Relaxed point defects in Ge4TeSe3 (R3m)

Each is one defect in a periodic cell, named by the atoms that it adds and removes. Nearby atoms may have rearranged, and its site needn't be the most stable one. Unless it was free, the lattice is the bulk crystal's, which may come from another functional.

Ga in place of one Ge atom (GaGe23Se18Te6, charge -1), relaxed in r2SCAN+rVV10:
48
Lattice="0 -9.1858 -3.5674 0 0 10.7022 -11.9327 -2.2964 -3.5674" pbc="T T T"
Se -9.962 -10.323 -4.709
Ge -3.916 -9.375 -3.815
Ge -9.941 -5.568 -3.647
Ga -11.857 -2.378 -3.452
Ge -8.157 -9.059 -3.278
Ge -6.186 -5.618 -3.349
Se -1.803 -8.249 -1.803
Se -5.852 -1.315 -1.67
Se -9.703 -8.16 -1.508
Te -0.018 -4.637 -1.482
Te -8.024 -4.605 -1.4
Se -5.835 -8.089 -1.222
Se -4.034 -4.618 -1.224
Ge -0.169 -7.073 -0.244
Ge -7.846 -7.005 -0.109
Ge -5.905 -3.338 -0.09
Ge -9.808 -10.236 0.019
Ge -2.153 -3.339 0.047
Ge -6.056 -10.235 0.179
Ge -4.024 -6.796 0.166
Ge -10.147 -3.286 0.252
Se -5.659 -5.876 1.876
Te -7.917 -9.21 2.144
Te -3.965 -2.302 2.099
Te -0.007 -9.13 2.207
Se -11.93 -9.19 2.334
Se -9.895 -5.792 2.263
Se -1.896 -5.726 2.403
Se -7.944 -2.313 2.417
Se -4.029 -9.143 2.487
Se -0.089 -2.243 2.543
Ge -11.916 -4.716 3.408
Ge -3.923 -4.685 3.406
Ge -5.879 -7.834 3.512
Ge -1.985 -0.926 3.477
Ge -10.119 -7.938 3.655
Ge -8.039 -4.536 3.701
Ge -2.121 -7.843 3.81
Ge -0.149 -4.406 3.894
Se -9.679 -3.663 5.373
Se -1.831 -3.568 5.572
Te -4.022 -6.895 5.742
Se -5.971 -3.523 5.91
Se -8.085 -6.893 6.065
Ge -7.954 -2.458 6.95
Ge -1.847 -5.696 7.066
Ge -4.132 -2.145 7.382
Se -1.989 -1.288 9.282

Ga in place of one Ge atom (GaGe23Se18Te6, charge +1), relaxed in r2SCAN+rVV10:
48
Lattice="0 -9.1858 -3.5674 0 0 10.7022 -11.9327 -2.2964 -3.5674" pbc="T T T"
Se -9.999 -10.289 -4.704
Ge -4.017 -9.303 -3.684
Ge -9.939 -5.545 -3.6
Ge -0.113 -9.146 -3.438
Ge -6.23 -5.625 -3.381
Ge -8.16 -9.044 -3.33
Se -1.753 -8.279 -1.737
Se -9.741 -8.164 -1.564
Se -5.799 -1.3 -1.575
Te -7.994 -4.577 -1.362
Te -0.067 -4.621 -1.385
Se -4.114 -4.725 -1.35
Se -5.91 -8.094 -1.221
Se -11.849 -4.541 -1
Ga -2.213 -3.385 -0.456
Ge -0.157 -7.097 -0.104
Ge -7.957 -7.008 -0.134
Ge -5.873 -3.372 -0.056
Ge -9.839 -10.213 -0.014
Ge -4.056 -6.847 0.141
Ge -6.059 -10.212 0.161
Ge -10.047 -3.238 0.287
Te -3.373 -2.619 1.733
Se -5.676 -5.892 1.834
Te -7.834 -9.245 2.094
Te -0.023 -9.167 2.244
Se -9.853 -5.839 2.277
Se -7.934 -2.283 2.446
Se -4.061 -9.12 2.542
Se -1.987 -5.758 2.489
Ge -11.859 -4.719 3.415
Ge -4.019 -4.686 3.389
Ge -5.892 -7.79 3.539
Ge -1.885 -1.065 3.478
Ge -10.003 -7.962 3.633
Ge -8.013 -4.508 3.732
Ge -2.154 -7.909 3.878
Ge -0.126 -4.465 3.861
Se -9.736 -3.661 5.369
Se -1.754 -3.561 5.568
Te -4.048 -6.857 5.753
Se -8.154 -6.886 6.016
Se -0.004 -6.917 5.976
Se -6.079 -3.459 6.003
Ge -8.115 -2.45 6.979
Ge -1.901 -5.625 7.055
Ge -4.213 -2.131 7.37
Se -1.97 -1.095 9.304

Ga in place of one Ge atom (GaGe23Se18Te6, atomic moments summing to 0.7 μB), relaxed in r2SCAN+rVV10:
48
Lattice="0 -9.1858 -3.5674 0 0 10.7022 -11.9327 -2.2964 -3.5674" pbc="T T T"
Se -10.003 -10.32 -4.72
Ge -3.938 -9.337 -3.755
Ge -9.899 -5.578 -3.625
Ge -0.132 -9.137 -3.465
Ge -6.135 -5.591 -3.362
Ge -8.145 -9.055 -3.33
Se -1.781 -8.261 -1.765
Se -9.722 -8.179 -1.574
Se -5.783 -1.3 -1.619
Te -8 -4.596 -1.401
Te -0.029 -4.61 -1.406
Se -5.876 -8.127 -1.314
Se -4.054 -4.657 -1.245
Ge -0.146 -7.052 -0.184
Ge -7.884 -7.039 -0.164
Ge -5.873 -3.36 -0.077
Ge -9.808 -10.233 -0.024
Ga -2.142 -3.368 0.022
Ge -6.024 -10.259 0.092
Ge -4.074 -6.82 0.099
Ge -10.138 -3.288 0.235
Se -5.717 -5.932 1.808
Te -7.919 -9.219 2.116
Te -3.863 -2.383 2.063
Te -0.005 -9.165 2.211
Se -9.86 -5.815 2.29
Se -1.996 -5.725 2.423
Se -7.937 -2.318 2.398
Se -4.047 -9.141 2.495
Se -0.069 -2.264 2.493
Ge -11.872 -4.723 3.424
Ge -4.062 -4.743 3.387
Ge -5.916 -7.855 3.501
Ge -1.946 -0.998 3.503
Ge -10.046 -7.948 3.702
Ge -8.035 -4.524 3.711
Ge -2.154 -7.889 3.81
Ge -0.168 -4.445 3.826
Se -9.685 -3.643 5.401
Se -1.767 -3.581 5.567
Te -3.99 -6.879 5.755
Se -5.971 -3.454 5.947
Se -8.06 -6.879 6.041
Se -0.005 -6.908 5.956
Ge -8.005 -2.435 6.955
Ge -1.876 -5.642 7.101
Ge -4.144 -2.144 7.375
Se -1.922 -1.176 9.357
